Relaxed structures from a DFT study of these cases:
- imidazole adsorbed on amorphous Al2O3 with 7.2 OH per nm²
- the reaction OH* + imidazole → N2C3H3* + H2O on amorphous Al2O3 with 7.2 OH per nm²
- the reaction imidazole → N2C3H3* + H* (by N-H scission) on amorphous Al2O3 with 7.2 OH per nm²

They can include metastable forms and reference structures, such as a clean host or a free molecule. Learned potentials proposed many of the starting structures, and made any amorphous part.

A slab (Al36C3H16N2O60), relaxed in r2SCAN+rVV10 with the first 52 atoms held:
117
Lattice="10.3634 0 0 -0.0736 10.699 0 0 0 30" pbc="T T F"
H 0.559 4.656 6
H 9.607 0.713 6.198
H 5.632 10.403 6.731
O 0.467 5.129 6.828
O 9.748 10.666 6.761
H 9.216 6.821 7.071
O 5.081 10.394 7.52
H 5.85 3.325 7.611
H 1.074 0.032 7.696
O 8.667 6.339 7.703
O 9.895 2.857 7.856
O 7.309 9.059 7.923
O 7.394 1.112 8.008
O 5.21 2.731 8.013
O 2.407 3.369 8.13
Al 9.449 4.684 8.081
Al 1.776 5.05 8.104
O 2.843 6.349 8.106
Al 8.641 10.293 8.097
O 1.708 0.529 8.281
Al 1.059 2.227 8.485
Al 5.694 1.061 8.626
O 7.882 4.029 8.639
O 9.609 8.793 8.656
Al 8.473 2.212 8.85
Al 5.698 9.097 8.78
Al 8.071 7.672 8.858
O 3.776 9.044 9.201
Al 3.864 3.176 9.336
O 0.419 4.942 9.326
O 9.387 0.712 9.424
Al 3.141 7.388 9.432
O 4.031 1.361 9.509
O 6.329 7.542 9.528
Al 2.936 10.63 9.5
O 5.972 10.427 9.972
Al 6.879 4.149 10.114
O 0.801 2.328 10.245
O 5.134 4.168 10.174
Al 10.305 8.272 10.16
O 1.593 7.613 10.329
O 9.011 7.104 10.36
O 7.605 2.534 10.503
O 2.728 4.054 10.619
Al 0.226 0.58 10.739
O 4.096 6.629 10.674
Al 0.954 4.024 10.782
O 1.936 10.629 10.955
O 7.274 5.504 11.122
Al 5.875 6.843 11.183
O 9.971 9.604 11.252
Al 4.009 4.947 11.604
Al 5.818 10.104 11.639
Al 8.893 5.951 11.696
O 10.093 4.602 11.952
Al 7.953 1.745 12.065
Al 1.986 7.285 12.086
O 9.672 1.269 12.182
O 6.356 8.455 12.174
O 4.337 10.513 12.519
O 6.827 0.505 12.593
O 2.482 5.654 12.554
O 5.225 6.002 12.608
O 0.278 7.452 12.661
Al 2.507 10.391 12.703
O 4.516 3.632 12.885
Al 10.094 9.144 12.896
O 2.7 8.538 13.094
O 2.194 1.469 13.222
O 7.621 2.923 13.338
O 8.662 5.999 13.483
O 0.837 10.261 13.578
Al 0.312 1.234 13.695
Al 3.434 2.546 13.699
Al 9.84 4.514 13.828
Al 7.07 8.544 13.841
O 8.813 8.658 13.952
Al 5.312 0.169 14.091
O 0.048 2.893 14.231
Al 6 3.18 14.161
Al 2.327 5.407 14.286
Al 5.157 6.171 14.304
O 4.822 1.801 14.488
Al 9.975 7.107 14.478
O 0.65 5.615 14.569
O 2.546 3.703 14.784
O 6.507 7.186 14.768
Al 8.592 2.587 14.941
H 1.625 3.36 14.919
O 3.516 6.57 14.883
O 3.851 9.946 14.932
O 6.621 9.961 14.853
O 9.198 0.897 14.953
O 6.045 4.784 14.951
Al 2.819 8.337 15.001
Al 7.654 5.713 15.081
O 0.964 8.12 15.208
O 8.722 4.303 15.282
O 6.95 2.356 15.601
Al 8.099 10.439 15.822
O 8.883 6.762 15.919
H 0.606 8.665 15.931
H 3.848 10.064 15.9
H 8.743 7.639 16.351
H 6.611 2.329 16.501
O 9.122 9.215 16.602
O 3.078 8.601 16.736
N 7.518 0.461 17.44
H 2.777 7.985 17.401
H 5.368 10.602 17.537
H 9.08 9.339 17.556
C 6.224 0.545 17.911
H 9.274 1.528 18.06
C 8.213 1.363 18.198
C 6.216 1.489 18.911
N 7.475 2.003 19.084
H 5.388 1.806 19.526
